Relaxed structures from a DFT study of atomic C adsorbed on Al/Sc-terminated Al3Sc(111) precovered with 13.8 N per nm²

They can include metastable forms and reference structures, such as a clean host or a free molecule. Learned potentials proposed many of the starting structures, and made any amorphous part.

A slab (Al48N16Sc16), relaxed in rev-vdW-DF2 with the first 32 atoms held:
80
Lattice="11.5808 0 0 -5.7904 10.0292 0 0 0 22.5" pbc="T T F"
Sc 0 0 6
Al 2.895 0 6
Sc 5.79 0 6
Al 8.686 0 6
Al -1.448 2.507 6
Al 1.448 2.507 6
Al 4.343 2.507 6
Al 7.238 2.507 6
Sc -2.895 5.015 6
Al 0 5.015 6
Sc 2.895 5.015 6
Al 5.79 5.015 6
Al -4.343 7.522 6
Al -1.448 7.522 6
Al 1.448 7.522 6
Al 4.343 7.522 6
Al 1.448 0.836 8.364
Al 4.343 0.836 8.364
Al 7.238 0.836 8.364
Al 10.133 0.836 8.364
Sc 0 3.343 8.364
Al 2.895 3.343 8.364
Sc 5.79 3.343 8.364
Al 8.686 3.343 8.364
Al -1.448 5.85 8.364
Al 1.448 5.85 8.364
Al 4.343 5.85 8.364
Al 7.238 5.85 8.364
Sc -2.895 8.358 8.364
Al 0 8.358 8.364
Sc 2.895 8.358 8.364
Al 5.79 8.358 8.364
Al 5.822 1.646 10.594
Al -1.459 4.227 10.591
Al 2.927 6.663 10.594
Al -4.354 9.242 10.591
Al 1.563 4.024 10.673
Al 7.154 4.362 10.678
Al -1.332 9.038 10.674
Al 4.258 9.376 10.678
Sc 3.026 1.524 10.893
Sc 8.621 1.871 10.907
Sc 0.131 6.539 10.894
Sc 5.726 6.885 10.905
Al 1.471 9.185 10.949
Al -0.001 1.706 10.96
Al 4.367 4.17 10.95
Al -2.895 6.721 10.959
N 0.014 1.686 12.904
N 4.364 4.183 12.898
N -2.881 6.701 12.904
N 1.468 9.198 12.901
Al 8.765 0.127 13.179
Sc 5.58 0.342 13.233
Al 1.598 2.51 13.179
Sc 8.878 4.659 13.23
Al 5.87 5.141 13.177
Sc 2.685 5.357 13.231
Al -1.297 7.525 13.179
Sc 5.982 9.673 13.23
N 3.087 1.367 13.278
N 8.518 1.99 13.28
N 0.193 6.381 13.278
N 5.623 7.004 13.28
Al 10.234 2.26 13.958
Al 4.181 2.718 13.952
Al 7.339 7.274 13.959
Al 1.287 7.731 13.951
Al 7.129 2.778 14.29
N 1.766 3.907 14.3
N 7.162 4.593 14.302
Al 0.179 4.785 14.289
Al 4.234 7.792 14.291
N -1.13 8.921 14.301
N 4.267 9.606 14.303
Al -2.717 9.799 14.29
N 5.634 1.886 14.58
N -1.341 3.936 14.581
N 2.74 6.899 14.58
N -4.237 8.95 14.582

A slab (Al48N16Sc16), relaxed in rev-vdW-DF2 with the first 32 atoms held:
80
Lattice="11.5808 0 0 -5.7904 10.0292 0 0 0 22.5" pbc="T T F"
Sc 0 0 6
Al 2.895 0 6
Sc 5.79 0 6
Al 8.686 0 6
Al -1.448 2.507 6
Al 1.448 2.507 6
Al 4.343 2.507 6
Al 7.238 2.507 6
Sc -2.895 5.015 6
Al 0 5.015 6
Sc 2.895 5.015 6
Al 5.79 5.015 6
Al -4.343 7.522 6
Al -1.448 7.522 6
Al 1.448 7.522 6
Al 4.343 7.522 6
Al 1.448 0.836 8.364
Al 4.343 0.836 8.364
Al 7.238 0.836 8.364
Al 10.133 0.836 8.364
Sc 0 3.343 8.364
Al 2.895 3.343 8.364
Sc 5.79 3.343 8.364
Al 8.686 3.343 8.364
Al -1.448 5.85 8.364
Al 1.448 5.85 8.364
Al 4.343 5.85 8.364
Al 7.238 5.85 8.364
Sc -2.895 8.358 8.364
Al 0 8.358 8.364
Sc 2.895 8.358 8.364
Al 5.79 8.358 8.364
Al -0.006 1.585 10.546
Sc 2.813 1.627 10.617
Al 7.239 4.21 10.638
Al -1.521 4.31 10.575
Al -4.324 9.13 10.624
Al 1.43 9.225 10.719
Sc 8.683 1.744 10.818
Al 1.42 4.102 10.78
Sc -0.002 6.653 10.838
Al 2.904 6.651 10.816
Al -2.879 6.767 10.765
Al -1.485 9.187 10.811
Sc 5.881 6.615 11.109
Al 5.647 1.646 11.155
Al 4.35 9.143 11.153
Al 4.105 4.167 11.342
N -0.746 4.614 12.327
Al -0.841 2.759 12.676
N 8.9 2.253 12.87
N 4.687 9.345 13.014
Sc 0.758 0.307 13.112
N 5.66 1.615 13.1
Sc 8.632 4.558 13.252
N 6.271 6.486 13.287
Al 4.003 2.381 13.418
N 4.168 4.223 13.366
Sc 0.094 9.665 13.513
Al -3.609 7.311 13.551
Al 9.582 0.724 13.839
Al 5.833 4.793 13.833
Al 7.29 2.056 13.906
Al -0.185 5.574 13.86
Sc 2.725 5.629 13.929
Al 5.262 7.889 14.063
N -0.366 1.772 14.207
N 0.655 7.375 14.196
N 2.535 1.608 14.265
N -2.06 6.308 14.272
N 7.856 0.164 14.434
N 7.186 3.8 14.439
N -4.347 8.804 14.41
Al 1.127 2.747 14.648
N 1.123 4.526 14.617
Al 2.246 8.346 14.672
N 3.679 7.262 14.794
Al -2.962 9.93 14.88
Al -1.033 7.638 14.98
N -1.292 9.381 15.048

A slab (Al48CN16Sc16), relaxed in rev-vdW-DF2 with the first 32 atoms held:
81
Lattice="11.5808 0 0 -5.7904 10.0292 0 0 0 22.5" pbc="T T F"
Sc 0 0 6
Al 2.895 0 6
Sc 5.79 0 6
Al 8.686 0 6
Al -1.448 2.507 6
Al 1.448 2.507 6
Al 4.343 2.507 6
Al 7.238 2.507 6
Sc -2.895 5.015 6
Al 0 5.015 6
Sc 2.895 5.015 6
Al 5.79 5.015 6
Al -4.343 7.522 6
Al -1.448 7.522 6
Al 1.448 7.522 6
Al 4.343 7.522 6
Al 1.448 0.836 8.364
Al 4.343 0.836 8.364
Al 7.238 0.836 8.364
Al 10.133 0.836 8.364
Sc 0 3.343 8.364
Al 2.895 3.343 8.364
Sc 5.79 3.343 8.364
Al 8.686 3.343 8.364
Al -1.448 5.85 8.364
Al 1.448 5.85 8.364
Al 4.343 5.85 8.364
Al 7.238 5.85 8.364
Sc -2.895 8.358 8.364
Al 0 8.358 8.364
Sc 2.895 8.358 8.364
Al 5.79 8.358 8.364
Al 5.788 1.586 10.615
Sc 5.817 6.801 10.604
Al -4.286 9.239 10.612
Al 4.42 9.241 10.594
Al -1.458 4.149 10.655
Al 1.596 4.102 10.734
Al -2.903 6.704 10.745
Al 3.013 6.706 10.676
Al 1.398 9.098 10.664
Sc 8.64 1.643 10.822
Al -1.439 9.049 10.766
Al 0.083 1.709 11.111
Al 7.152 4.331 11.113
Sc 3.076 1.592 11.289
Al 4.266 4.437 11.403
Sc 0.166 6.562 11.518
N -1.628 7.516 11.904
N 1.462 8.5 12.529
Al 3.048 9.47 12.78
N 8.356 1.293 12.888
N 0.137 1.426 12.977
N 7.174 4.314 13.061
Sc 6.201 0.417 13.232
Sc -2.581 5.095 13.293
Sc 6.038 9.355 13.258
N 3.433 1.486 13.422
N 4.274 4.479 13.396
Al 5.813 5.518 13.47
N -0.002 6 13.728
Al 10.053 1.507 13.82
Al -1.454 7.411 13.787
Al 4.663 2.77 13.882
Al 7.709 2.756 13.94
Sc 2.353 5.11 13.982
Al 1.616 1.68 14.171
Al 1.011 7.681 14.21
N 9.665 3.299 14.339
N 4.169 9.61 14.273
N 5.76 7.143 14.361
N -0.583 8.919 14.404
N 6.15 2.006 14.512
Al -0.245 4.161 14.451
Al -2.157 9.941 14.479
N -2.849 6.597 14.582
N 1.384 3.453 14.714
Al 4.107 7.848 14.82
C -4.008 9.67 14.809
N 2.548 6.98 14.894
Al -4.154 7.749 14.979

A slab (Al48CN16Sc16), relaxed in rev-vdW-DF2 with the first 32 atoms held:
81
Lattice="11.5808 0 0 -5.7904 10.0292 0 0 0 22.5" pbc="T T F"
Sc 0 0 6
Al 2.895 0 6
Sc 5.79 0 6
Al 8.686 0 6
Al -1.448 2.507 6
Al 1.448 2.507 6
Al 4.343 2.507 6
Al 7.238 2.507 6
Sc -2.895 5.015 6
Al 0 5.015 6
Sc 2.895 5.015 6
Al 5.79 5.015 6
Al -4.343 7.522 6
Al -1.448 7.522 6
Al 1.448 7.522 6
Al 4.343 7.522 6
Al 1.448 0.836 8.364
Al 4.343 0.836 8.364
Al 7.238 0.836 8.364
Al 10.133 0.836 8.364
Sc 0 3.343 8.364
Al 2.895 3.343 8.364
Sc 5.79 3.343 8.364
Al 8.686 3.343 8.364
Al -1.448 5.85 8.364
Al 1.448 5.85 8.364
Al 4.343 5.85 8.364
Al 7.238 5.85 8.364
Sc -2.895 8.358 8.364
Al 0 8.358 8.364
Sc 2.895 8.358 8.364
Al 5.79 8.358 8.364
Al 4.383 4.187 10.542
Al 0.069 1.582 10.606
Al 7.137 4.048 10.631
Al -2.956 6.637 10.622
Al 5.795 1.696 10.729
Sc 2.887 1.767 10.737
Al -1.458 4.248 10.679
Al 2.955 6.611 10.66
Al 4.43 9.154 10.71
Al 1.592 4.248 10.817
Sc 0.002 6.669 10.786
Al -1.599 9.243 10.847
Al 1.713 9.101 10.896
Sc 5.805 6.563 11.146
Al -4.436 9.265 11.142
Sc 8.872 1.772 11.364
N 7.011 2.605 11.952
N -1.68 3.768 12.491
N 1.859 3.721 12.671
N -1.517 8.855 12.827
N 1.65 8.712 12.909
Sc 8.286 5.056 13.027
N 0.041 6.127 13.017
Sc 0.089 10.012 12.972
Al 0.054 4.241 13.105
N -4.536 9.177 13.149
Al 1.703 6.889 13.195
Al -2.904 9.992 13.267
Sc 3.77 4.662 13.385
N 8.975 1.278 13.535
C 5.912 6.088 13.545
Al -1.365 7.179 13.484
Sc 11.153 0.373 13.599
Al 7.273 2.205 13.803
Al 7.239 7.48 13.783
Al 1.684 2.483 14.035
Al 2.781 9.603 14.039
Al 9.676 2.879 14.178
N 2.939 6.239 14.288
N -2.839 6.614 14.255
Al 4.447 7.212 14.283
N -0.08 2.65 14.389
N 2.99 1.319 14.463
N 6.148 1.036 14.635
N 7.946 3.704 14.642
N 4.362 8.976 14.615
Al 4.626 1.956 14.946
Al 6.307 4.599 14.85
N 4.755 3.729 14.968

A slab (Al48CN16Sc16), relaxed in rev-vdW-DF2 with the first 32 atoms held:
81
Lattice="11.5808 0 0 -5.7904 10.0292 0 0 0 22.5" pbc="T T F"
Sc 0 0 6
Al 2.895 0 6
Sc 5.79 0 6
Al 8.686 0 6
Al -1.448 2.507 6
Al 1.448 2.507 6
Al 4.343 2.507 6
Al 7.238 2.507 6
Sc -2.895 5.015 6
Al 0 5.015 6
Sc 2.895 5.015 6
Al 5.79 5.015 6
Al -4.343 7.522 6
Al -1.448 7.522 6
Al 1.448 7.522 6
Al 4.343 7.522 6
Al 1.448 0.836 8.364
Al 4.343 0.836 8.364
Al 7.238 0.836 8.364
Al 10.133 0.836 8.364
Sc 0 3.343 8.364
Al 2.895 3.343 8.364
Sc 5.79 3.343 8.364
Al 8.686 3.343 8.364
Al -1.448 5.85 8.364
Al 1.448 5.85 8.364
Al 4.343 5.85 8.364
Al 7.238 5.85 8.364
Sc -2.895 8.358 8.364
Al 0 8.358 8.364
Sc 2.895 8.358 8.364
Al 5.79 8.358 8.364
Al 5.771 1.687 10.637
Al -1.47 4.248 10.636
Al 4.437 4.226 10.636
Al 7.121 4.234 10.642
Al 1.467 4.253 10.645
Al -2.99 6.647 10.658
Al 2.971 6.645 10.658
Sc -0.01 6.707 10.689
Al -4.355 9.107 10.71
Al 4.332 9.107 10.72
Al -0.016 1.504 10.796
Al -1.596 9.213 10.804
Al 1.569 9.201 10.789
Sc 8.677 1.881 11.235
Sc 2.878 1.877 11.251
Sc 5.779 6.595 11.645
N -1.662 3.72 12.406
N 1.643 3.722 12.414
N -0.005 1.237 12.668
N 1.513 8.887 12.74
N -0.007 6.255 12.78
N -1.527 8.891 12.751
Sc 5.787 0.193 13.019
Al -0.011 4.46 13.234
Al -1.524 7.142 13.22
Al 1.52 7.135 13.204
Sc 3.291 4.751 13.34
Sc 8.278 4.755 13.336
Sc 5.785 9.332 13.424
N 2.995 1.522 13.494
N 8.565 1.515 13.478
Al -2.951 9.739 13.51
Al 2.94 9.733 13.495
Al -1.3 2.291 13.635
Al 1.278 2.294 13.645
C 5.784 6.444 13.898
N -2.634 6.361 14.331
N 2.621 6.359 14.329
Al 4.301 2.153 14.639
Al 7.269 2.151 14.633
N -0.015 3.201 14.588
Al -4.145 7.277 14.569
Al 4.13 7.277 14.568
N -4.169 9.06 14.588
N 4.154 9.061 14.583
N 5.784 1.151 14.766
Al 5.786 4.712 14.845
N 4.208 3.888 14.913
N 7.363 3.886 14.905

A slab (Al48N16Sc16), relaxed in rev-vdW-DF2 with the first 32 atoms held:
80
Lattice="11.5808 0 0 -5.7904 10.0292 0 0 0 22.5" pbc="T T F"
Sc 0 0 6
Al 2.895 0 6
Sc 5.79 0 6
Al 8.686 0 6
Al -1.448 2.507 6
Al 1.448 2.507 6
Al 4.343 2.507 6
Al 7.238 2.507 6
Sc -2.895 5.015 6
Al 0 5.015 6
Sc 2.895 5.015 6
Al 5.79 5.015 6
Al -4.343 7.522 6
Al -1.448 7.522 6
Al 1.448 7.522 6
Al 4.343 7.522 6
Al 1.448 0.836 8.364
Al 4.343 0.836 8.364
Al 7.238 0.836 8.364
Al 10.133 0.836 8.364
Sc 0 3.343 8.364
Al 2.895 3.343 8.364
Sc 5.79 3.343 8.364
Al 8.686 3.343 8.364
Al -1.448 5.85 8.364
Al 1.448 5.85 8.364
Al 4.343 5.85 8.364
Al 7.238 5.85 8.364
Sc -2.895 8.358 8.364
Al 0 8.358 8.364
Sc 2.895 8.358 8.364
Al 5.79 8.358 8.364
Al 4.426 4.21 10.629
Al 7.128 4.218 10.644
Al 5.762 1.669 10.688
Al -1.465 4.227 10.663
Al 1.464 4.24 10.681
Al -2.935 6.638 10.662
Al 2.924 6.637 10.662
Sc -0.01 6.688 10.723
Sc 5.782 6.72 10.747
Al -4.296 9.185 10.666
Al 4.264 9.187 10.683
Al -0.021 1.528 10.816
Al 1.517 9.201 10.826
Al -1.564 9.206 10.864
Sc 8.677 1.855 11.246
Sc 2.855 1.854 11.281
N -1.647 3.699 12.442
N 1.645 3.706 12.46
N 0.016 1.265 12.696
N -1.538 8.877 12.835
N 1.524 8.862 12.801
N -0.009 6.253 12.884
Sc 5.793 0.152 13.098
Al -1.592 7.097 13.182
Al 1.575 7.092 13.188
Sc 5.797 9.324 13.233
Al -0.008 4.451 13.279
Sc 3.337 4.684 13.288
Sc 8.25 4.673 13.286
Al 2.991 9.697 13.473
N 2.975 1.499 13.617
N 8.592 1.487 13.567
Al -2.978 9.71 13.559
Al -1.287 2.281 13.68
Al 1.278 2.295 13.712
N -2.8 6.335 14.242
N 2.781 6.333 14.253
N -4.277 8.957 14.515
N 4.264 8.964 14.485
N -0.019 3.202 14.646
Al 4.323 2.17 14.677
Al 7.271 2.156 14.665
N 5.793 1.159 14.833
Al 4.221 7.22 14.788
Al 7.345 7.21 14.808
N 4.261 3.927 14.925
N 7.336 3.911 14.925
Al 5.802 4.769 15.203
